Relaxed structures from a DFT study of Rh(acac)3 adsorbed on Rh(111) precovered with 10.2 Si per nm²

They can include metastable forms and reference structures, such as a clean host or a free molecule. Learned potentials proposed many of the starting structures, and made any amorphous part.

A slab (C15H21O6Rh101Si16), relaxed in rev-vdW-DF2 with the first 50 atoms held:
159
Lattice="13.4753 0 0 -6.7377 11.67 0 0 0 30" pbc="T T F"
Rh 0 1.556 6
Rh 2.695 1.556 6
Rh 5.39 1.556 6
Rh 8.085 1.556 6
Rh 10.78 1.556 6
Rh -1.347 3.89 6
Rh 1.348 3.89 6
Rh 4.043 3.89 6
Rh 6.738 3.89 6
Rh 9.433 3.89 6
Rh -2.695 6.224 6
Rh 0 6.224 6
Rh 2.695 6.224 6
Rh 5.39 6.224 6
Rh 8.085 6.224 6
Rh -4.043 8.558 6
Rh -1.347 8.558 6
Rh 1.348 8.558 6
Rh 4.043 8.558 6
Rh 6.738 8.558 6
Rh -5.39 10.892 6
Rh -2.695 10.892 6
Rh 0 10.892 6
Rh 2.695 10.892 6
Rh 5.39 10.892 6
Rh 1.348 0.778 8.2
Rh 4.043 0.778 8.2
Rh 6.738 0.778 8.2
Rh 9.433 0.778 8.2
Rh 12.128 0.778 8.2
Rh 0 3.112 8.2
Rh 2.695 3.112 8.2
Rh 5.39 3.112 8.2
Rh 8.085 3.112 8.2
Rh 10.78 3.112 8.2
Rh -1.347 5.446 8.2
Rh 1.348 5.446 8.2
Rh 4.043 5.446 8.2
Rh 6.738 5.446 8.2
Rh 9.433 5.446 8.2
Rh -2.695 7.78 8.2
Rh 0 7.78 8.2
Rh 2.695 7.78 8.2
Rh 5.39 7.78 8.2
Rh 8.085 7.78 8.2
Rh -4.043 10.114 8.2
Rh -1.347 10.114 8.2
Rh 1.348 10.114 8.2
Rh 4.043 10.114 8.2
Rh 6.738 10.114 8.2
Rh 5.387 0.007 10.349
Rh 10.782 0.006 10.347
Rh 6.743 2.341 10.344
Rh 9.429 2.341 10.346
Rh 6.75 7 10.346
Rh 1.345 11.667 10.347
Rh 0.01 0.005 10.394
Rh 2.686 0.002 10.389
Rh -1.329 2.325 10.37
Rh 1.349 2.318 10.398
Rh 4.024 2.328 10.378
Rh -2.688 4.655 10.364
Rh 0.003 4.666 10.396
Rh 2.692 4.667 10.392
Rh 5.38 4.655 10.358
Rh 8.088 4.674 10.377
Rh -1.355 7.004 10.358
Rh 1.342 7.015 10.351
Rh 4.047 7.008 10.352
Rh 9.427 7.005 10.371
Rh -5.389 9.348 10.371
Rh -2.711 9.327 10.372
Rh 0.006 9.342 10.353
Rh 2.681 9.344 10.35
Rh 5.397 9.335 10.353
Rh 8.076 1.532 12.558
Rh 5.384 1.599 12.591
Rh 10.785 1.584 12.58
Rh -1.384 3.896 12.603
Rh 4.069 3.916 12.617
Rh -2.688 6.221 12.613
Rh -0.004 6.234 12.631
Rh 2.674 6.242 12.602
Rh 5.379 6.23 12.582
Rh 8.076 6.239 12.598
Rh -1.351 8.55 12.61
Rh 6.671 8.517 12.606
Rh 4.019 8.555 12.611
Rh -2.656 10.863 12.558
Rh 0.016 10.901 12.613
Rh 2.667 10.904 12.613
Rh 5.334 10.867 12.569
Rh 1.352 3.945 12.731
Rh 6.715 3.914 12.658
Rh 9.442 3.916 12.675
Rh -4.007 8.519 12.741
Rh 1.338 8.556 12.664
Rh -0.046 1.611 12.778
Rh 2.752 1.575 12.768
Rh -5.396 10.89 12.784
Si 7.962 9.154 14.343
Si 5.485 0.056 14.446
Si 6.783 2.309 14.432
Si 9.397 2.269 14.401
Si 1.381 2.434 14.41
Si 8.062 4.812 14.431
Si -1.374 5.347 14.439
Si 4.062 5.48 14.406
Si -3.757 11.585 14.429
Si 6.453 11.652 14.388
Si 10.672 0.046 14.477
Si 1.351 5.583 14.493
Si -2.574 7.727 14.491
Si 5.308 7.788 14.455
Si -0.078 9.331 14.464
Si 2.752 9.343 14.467
H 3.987 3.082 15.32
O 6.918 11.134 15.983
H -3.406 9.843 16.065
C -5.56 10.038 16.1
O 1.521 2.389 16.203
C -4.159 10.647 16.2
H 4.213 1.757 16.442
C 3.907 2.823 16.39
H 10.529 3.999 16.534
O 12.18 2.173 16.824
C 2.54 2.967 16.926
H 4.627 3.422 16.962
H 6.526 8.726 17.104
H 8.243 8.294 17.305
C 7.534 9.137 17.263
H -1.732 11.257 17.292
Rh 0.263 1.074 17.403
C 10.279 3.423 17.434
C 11.094 2.163 17.51
H 9.2 3.222 17.464
C -3.867 11.321 17.465
O 2.027 0.33 18.118
C -2.508 11.151 18.07
C 2.308 3.508 18.172
H 7.546 9.673 18.223
C 10.664 1.115 18.34
H 10.543 4.04 18.312
H -2.417 10.123 18.46
H 3.15 4.06 18.592
O 5.947 11.517 18.585
H 9.638 1.174 18.704
C 11.418 0.013 18.753
H 3.871 9.717 18.767
H 4.388 0.197 18.885
O 0.256 2.486 18.869
C 1.196 3.338 19.029
C 4.014 10.546 19.48
H 3.033 10.835 19.875
H 0.297 4.914 20.149
C 1.092 4.162 20.282
H 4.658 10.183 20.293
H 2.028 4.688 20.505
H 0.804 3.526 21.13

A slab (C15H21O6Rh101Si16), relaxed in rev-vdW-DF2 with the first 50 atoms held:
159
Lattice="13.4753 0 0 -6.7377 11.67 0 0 0 30" pbc="T T F"
Rh 0 1.556 6
Rh 2.695 1.556 6
Rh 5.39 1.556 6
Rh 8.085 1.556 6
Rh 10.78 1.556 6
Rh -1.347 3.89 6
Rh 1.348 3.89 6
Rh 4.043 3.89 6
Rh 6.738 3.89 6
Rh 9.433 3.89 6
Rh -2.695 6.224 6
Rh 0 6.224 6
Rh 2.695 6.224 6
Rh 5.39 6.224 6
Rh 8.085 6.224 6
Rh -4.043 8.558 6
Rh -1.347 8.558 6
Rh 1.348 8.558 6
Rh 4.043 8.558 6
Rh 6.738 8.558 6
Rh -5.39 10.892 6
Rh -2.695 10.892 6
Rh 0 10.892 6
Rh 2.695 10.892 6
Rh 5.39 10.892 6
Rh 1.348 0.778 8.2
Rh 4.043 0.778 8.2
Rh 6.738 0.778 8.2
Rh 9.433 0.778 8.2
Rh 12.128 0.778 8.2
Rh 0 3.112 8.2
Rh 2.695 3.112 8.2
Rh 5.39 3.112 8.2
Rh 8.085 3.112 8.2
Rh 10.78 3.112 8.2
Rh -1.347 5.446 8.2
Rh 1.348 5.446 8.2
Rh 4.043 5.446 8.2
Rh 6.738 5.446 8.2
Rh 9.433 5.446 8.2
Rh -2.695 7.78 8.2
Rh 0 7.78 8.2
Rh 2.695 7.78 8.2
Rh 5.39 7.78 8.2
Rh 8.085 7.78 8.2
Rh -4.043 10.114 8.2
Rh -1.347 10.114 8.2
Rh 1.348 10.114 8.2
Rh 4.043 10.114 8.2
Rh 6.738 10.114 8.2
Rh 0.011 0.002 10.367
Rh 2.687 0.008 10.383
Rh 5.386 0.004 10.359
Rh 10.783 0.001 10.356
Rh 1.352 2.322 10.372
Rh 4.023 2.323 10.374
Rh 6.74 2.336 10.357
Rh 9.429 2.337 10.351
Rh 12.13 2.326 10.353
Rh 0.001 4.667 10.394
Rh 2.696 4.666 10.389
Rh 5.385 4.654 10.366
Rh 8.082 4.653 10.366
Rh 10.784 4.657 10.366
Rh -4.048 7.012 10.368
Rh -1.359 7.007 10.357
Rh 1.344 7.014 10.352
Rh 4.053 7.008 10.357
Rh 6.742 7.013 10.369
Rh -5.394 9.345 10.38
Rh -2.698 9.339 10.354
Rh 0.008 9.345 10.356
Rh 2.684 9.342 10.351
Rh 5.391 9.34 10.357
Rh 1.344 11.667 10.352
Rh 8.092 1.528 12.582
Rh -0.043 1.607 12.616
Rh 5.368 1.583 12.597
Rh 10.782 1.587 12.61
Rh -1.386 3.895 12.61
Rh 4.069 3.896 12.606
Rh -2.683 6.229 12.624
Rh -0.009 6.24 12.627
Rh 2.685 6.239 12.604
Rh 5.368 6.23 12.619
Rh 8.079 6.24 12.606
Rh -1.359 8.555 12.604
Rh 4.041 8.553 12.605
Rh -2.674 10.859 12.587
Rh 0.009 10.907 12.629
Rh 2.666 10.896 12.607
Rh 5.355 10.858 12.588
Rh 1.343 3.946 12.706
Rh 6.717 3.917 12.688
Rh 9.441 3.918 12.66
Rh -4.04 8.543 12.694
Rh 6.728 8.547 12.706
Rh 1.339 8.553 12.665
Rh -5.359 10.854 12.671
Rh 2.723 1.595 12.794
Si 6.653 11.658 14.265
Si 10.708 0.004 14.445
Si 6.767 2.252 14.413
Si 1.215 2.43 14.376
Si -1.396 5.344 14.442
Si 4.041 5.368 14.425
Si -3.864 11.599 14.405
Si 5.426 0.036 14.478
Si 9.431 2.314 14.452
Si 8.102 4.783 14.46
Si 1.351 5.568 14.464
Si 8.082 7.704 14.499
Si -2.581 7.778 14.486
Si 5.254 7.772 14.486
Si -0.076 9.336 14.462
Si 2.751 9.328 14.46
C 0.624 0.405 16.042
O 0.883 1.897 16.012
H -4.917 10.273 16.09
C -4.763 11.369 16.18
H 5.51 4.622 16.592
H 5.982 2.938 16.836
H 6.143 10.573 16.909
H 12.161 0.518 17.027
H 0.872 7.012 16.995
C 6.368 11.636 17.107
O 3.407 3.079 17.217
H -2.104 10.842 17.208
C 5.627 3.839 17.362
H -0.858 7.12 17.458
C -4.068 11.59 17.466
O 1.183 4.622 17.57
H -3.275 9.592 17.64
C 0.122 6.708 17.737
C -2.984 10.634 17.848
Rh 1.547 2.699 17.894
C 0.073 5.209 17.854
H 10.399 2.275 17.975
C 4.3 3.572 17.999
H 0.015 0.06 18.129
H 6.383 4.162 18.088
O 2.395 0.843 18.275
C -1.105 4.579 18.267
H -1.987 5.209 18.375
O -0.325 2.328 18.541
C -1.252 3.216 18.556
H 0.418 7.131 18.712
C 10.858 2.678 18.895
H -2.706 10.765 18.9
H 10.197 3.462 19.285
C 4.146 3.881 19.365
H 10.941 1.857 19.619
O 1.882 3.222 19.769
H 5.018 4.302 19.86
C 3.01 3.704 20.153
C 3.025 4.095 21.608
H 2.296 4.902 21.776
H 4.016 4.434 21.928
H 2.711 3.24 22.223

A slab (C15H21O6Rh101Si16), relaxed in rev-vdW-DF2 with the first 50 atoms held:
159
Lattice="13.4753 0 0 -6.7377 11.67 0 0 0 30" pbc="T T F"
Rh 0 1.556 6
Rh 2.695 1.556 6
Rh 5.39 1.556 6
Rh 8.085 1.556 6
Rh 10.78 1.556 6
Rh -1.347 3.89 6
Rh 1.348 3.89 6
Rh 4.043 3.89 6
Rh 6.738 3.89 6
Rh 9.433 3.89 6
Rh -2.695 6.224 6
Rh 0 6.224 6
Rh 2.695 6.224 6
Rh 5.39 6.224 6
Rh 8.085 6.224 6
Rh -4.043 8.558 6
Rh -1.347 8.558 6
Rh 1.348 8.558 6
Rh 4.043 8.558 6
Rh 6.738 8.558 6
Rh -5.39 10.892 6
Rh -2.695 10.892 6
Rh 0 10.892 6
Rh 2.695 10.892 6
Rh 5.39 10.892 6
Rh 1.348 0.778 8.2
Rh 4.043 0.778 8.2
Rh 6.738 0.778 8.2
Rh 9.433 0.778 8.2
Rh 12.128 0.778 8.2
Rh 0 3.112 8.2
Rh 2.695 3.112 8.2
Rh 5.39 3.112 8.2
Rh 8.085 3.112 8.2
Rh 10.78 3.112 8.2
Rh -1.347 5.446 8.2
Rh 1.348 5.446 8.2
Rh 4.043 5.446 8.2
Rh 6.738 5.446 8.2
Rh 9.433 5.446 8.2
Rh -2.695 7.78 8.2
Rh 0 7.78 8.2
Rh 2.695 7.78 8.2
Rh 5.39 7.78 8.2
Rh 8.085 7.78 8.2
Rh -4.043 10.114 8.2
Rh -1.347 10.114 8.2
Rh 1.348 10.114 8.2
Rh 4.043 10.114 8.2
Rh 6.738 10.114 8.2
Rh 12.125 2.329 10.34
Rh 1.342 7.015 10.349
Rh 0.015 9.349 10.344
Rh 2.69 0.005 10.372
Rh 5.39 0.009 10.362
Rh 10.782 0.002 10.36
Rh 1.345 2.323 10.357
Rh 4.037 2.33 10.352
Rh 6.743 2.335 10.37
Rh 9.427 2.339 10.379
Rh -0.007 4.669 10.385
Rh 2.696 4.67 10.38
Rh 5.386 4.66 10.367
Rh 8.085 4.653 10.358
Rh 10.774 4.653 10.374
Rh -4.044 7.005 10.354
Rh -1.355 7.006 10.36
Rh 4.051 7.014 10.369
Rh 6.744 7.008 10.364
Rh -2.697 9.345 10.354
Rh 2.703 9.336 10.378
Rh 5.393 9.335 10.386
Rh 8.077 9.34 10.376
Rh -6.734 11.667 10.362
Rh 1.347 11.666 10.352
Rh 8.085 1.536 12.599
Rh -0.043 1.573 12.589
Rh 2.704 1.589 12.631
Rh 5.362 1.589 12.631
Rh 10.789 1.584 12.621
Rh -1.371 3.884 12.6
Rh 4.031 3.887 12.615
Rh -2.666 6.23 12.612
Rh 2.657 6.224 12.594
Rh 5.362 6.193 12.595
Rh 8.088 6.226 12.584
Rh -3.987 8.591 12.626
Rh -1.341 8.577 12.574
Rh 1.335 8.553 12.638
Rh -2.69 10.901 12.618
Rh 0.011 10.912 12.629
Rh 2.672 10.909 12.616
Rh 5.383 10.887 12.617
Rh 1.331 3.904 12.676
Rh 6.691 3.906 12.668
Rh -0.004 6.227 12.653
Rh 4.024 8.566 12.745
Rh 6.705 8.566 12.735
Rh -5.396 10.87 12.682
Rh 9.447 3.932 12.752
Si 8.193 7.751 14.278
Si 1.25 2.338 14.419
Si 7.939 4.834 14.404
Si -1.421 5.324 14.449
Si 3.999 5.378 14.419
Si 5.311 7.614 14.432
Si -2.511 7.803 14.445
Si 2.751 0.021 14.452
Si 5.418 0.023 14.488
Si 10.754 0.009 14.469
Si 13.409 0.012 14.458
Si 6.764 2.304 14.451
Si 9.434 2.298 14.465
Si 1.339 5.499 14.478
Si -0.061 9.332 14.463
Si 2.643 9.403 14.497
H 3.746 2.439 16.015
O 7.695 5.629 15.975
C 7.682 7.136 16.039
C 6.247 7.664 16.219
H 6.308 8.773 16.268
H 2.738 3.683 16.769
H -4.782 8.787 16.936
H 8.415 0.506 17.017
C 3.417 2.839 16.985
O 5.425 4.04 17.048
H -3.854 7.28 17.015
C 8.612 7.699 17.109
H 3.464 7.471 17.237
H 2.863 2.068 17.533
O 7.772 2.846 17.541
C 5.558 7.25 17.457
H 4.289 9.003 17.544
H 10.115 0.618 17.582
C 4.605 3.338 17.745
C 9.08 0.922 17.786
C 8.947 2.419 17.845
Rh 7.141 4.698 17.84
C 4.279 7.939 17.822
H -1.862 5.824 18.02
H 8.249 7.53 18.129
O 5.983 6.368 18.243
C 10.023 3.214 18.253
H 10.986 2.718 18.37
C 9.967 4.582 18.56
O 8.919 5.325 18.558
H 8.774 0.506 18.762
C -2.24 5.309 18.921
H 4.064 7.808 18.889
C 4.719 3.03 19.113
H -1.459 4.623 19.269
H 3.917 2.426 19.534
O 6.785 4.098 19.69
H -2.443 6.072 19.684
C 5.737 3.412 19.987
C 5.678 3.017 21.439
H 6.552 2.397 21.686
H 4.763 2.462 21.673
H 5.731 3.917 22.068

A slab (C15H21O6Rh101Si16), relaxed in rev-vdW-DF2 with the first 50 atoms held:
159
Lattice="13.4753 0 0 -6.7377 11.67 0 0 0 30" pbc="T T F"
Rh 0 1.556 6
Rh 2.695 1.556 6
Rh 5.39 1.556 6
Rh 8.085 1.556 6
Rh 10.78 1.556 6
Rh -1.347 3.89 6
Rh 1.348 3.89 6
Rh 4.043 3.89 6
Rh 6.738 3.89 6
Rh 9.433 3.89 6
Rh -2.695 6.224 6
Rh 0 6.224 6
Rh 2.695 6.224 6
Rh 5.39 6.224 6
Rh 8.085 6.224 6
Rh -4.043 8.558 6
Rh -1.347 8.558 6
Rh 1.348 8.558 6
Rh 4.043 8.558 6
Rh 6.738 8.558 6
Rh -5.39 10.892 6
Rh -2.695 10.892 6
Rh 0 10.892 6
Rh 2.695 10.892 6
Rh 5.39 10.892 6
Rh 1.348 0.778 8.2
Rh 4.043 0.778 8.2
Rh 6.738 0.778 8.2
Rh 9.433 0.778 8.2
Rh 12.128 0.778 8.2
Rh 0 3.112 8.2
Rh 2.695 3.112 8.2
Rh 5.39 3.112 8.2
Rh 8.085 3.112 8.2
Rh 10.78 3.112 8.2
Rh -1.347 5.446 8.2
Rh 1.348 5.446 8.2
Rh 4.043 5.446 8.2
Rh 6.738 5.446 8.2
Rh 9.433 5.446 8.2
Rh -2.695 7.78 8.2
Rh 0 7.78 8.2
Rh 2.695 7.78 8.2
Rh 5.39 7.78 8.2
Rh 8.085 7.78 8.2
Rh -4.043 10.114 8.2
Rh -1.347 10.114 8.2
Rh 1.348 10.114 8.2
Rh 4.043 10.114 8.2
Rh 6.738 10.114 8.2
Rh 12.125 2.33 10.34
Rh 1.342 7.015 10.35
Rh 0.016 9.349 10.344
Rh 2.69 0.005 10.372
Rh 5.391 0.009 10.363
Rh 10.782 0.002 10.36
Rh 1.345 2.323 10.358
Rh 4.037 2.33 10.352
Rh 6.743 2.335 10.371
Rh 9.427 2.339 10.379
Rh -0.007 4.67 10.385
Rh 2.696 4.67 10.38
Rh 5.387 4.66 10.367
Rh 8.085 4.653 10.358
Rh 10.774 4.653 10.374
Rh -4.044 7.006 10.354
Rh -1.355 7.006 10.36
Rh 4.051 7.014 10.369
Rh 6.744 7.008 10.364
Rh -2.697 9.345 10.354
Rh 2.702 9.336 10.377
Rh 5.393 9.335 10.385
Rh 8.077 9.341 10.376
Rh -6.734 11.668 10.363
Rh 1.347 11.667 10.352
Rh 8.085 1.537 12.599
Rh -0.043 1.574 12.59
Rh 2.705 1.589 12.631
Rh 5.363 1.59 12.632
Rh 10.789 1.585 12.621
Rh -1.371 3.884 12.6
Rh 4.031 3.887 12.615
Rh -2.666 6.231 12.612
Rh 2.658 6.224 12.594
Rh 5.362 6.193 12.595
Rh 8.088 6.227 12.584
Rh -3.986 8.591 12.625
Rh -1.341 8.577 12.574
Rh 1.335 8.554 12.637
Rh -2.69 10.901 12.618
Rh 0.011 10.912 12.629
Rh 2.671 10.91 12.616
Rh 5.383 10.888 12.617
Rh 1.331 3.904 12.676
Rh 6.692 3.907 12.67
Rh -0.004 6.227 12.653
Rh 4.024 8.566 12.744
Rh 6.704 8.567 12.732
Rh -5.396 10.871 12.683
Rh 9.446 3.933 12.753
Si 8.191 7.754 14.277
Si 1.252 2.339 14.42
Si 7.94 4.837 14.406
Si -1.42 5.324 14.449
Si 3.999 5.378 14.419
Si 5.309 7.615 14.43
Si -2.511 7.804 14.445
Si 2.752 0.021 14.452
Si 5.418 0.023 14.488
Si 10.754 0.01 14.469
Si 13.408 0.013 14.458
Si 6.765 2.304 14.453
Si 9.434 2.299 14.465
Si 1.339 5.498 14.478
Si -0.061 9.332 14.463
Si 2.643 9.404 14.497
H 3.761 2.431 16.021
O 7.698 5.636 15.976
C 7.68 7.143 16.038
C 6.244 7.667 16.217
H 6.302 8.776 16.265
H 2.753 3.677 16.769
H -4.791 8.802 16.928
H 8.457 0.523 17.033
C 3.432 2.835 16.99
H -3.856 7.3 17.014
O 5.437 4.04 17.051
C 8.608 7.715 17.105
H 3.458 7.439 17.259
H 2.878 2.065 17.54
O 7.794 2.861 17.549
C 5.555 7.253 17.454
H 4.265 8.992 17.51
H 10.156 0.651 17.595
C 4.619 3.337 17.748
C 9.119 0.948 17.798
Rh 7.15 4.709 17.843
C 4.274 7.936 17.817
C 8.973 2.445 17.85
H -1.859 5.864 18
H 8.245 7.549 18.126
O 5.983 6.373 18.242
C 10.046 3.251 18.25
H 11.013 2.763 18.363
C 9.978 4.618 18.556
O 8.923 5.35 18.56
H 8.817 0.535 18.776
C -2.234 5.358 18.908
H 4.074 7.833 18.89
C 4.733 3.032 19.117
H -1.448 4.68 19.263
H 3.933 2.427 19.54
O 6.794 4.11 19.694
H -2.441 6.128 19.662
C 5.749 3.421 19.992
C 5.688 3.033 21.446
H 4.792 2.445 21.673
H 6.583 2.451 21.708
H 5.696 3.94 22.068
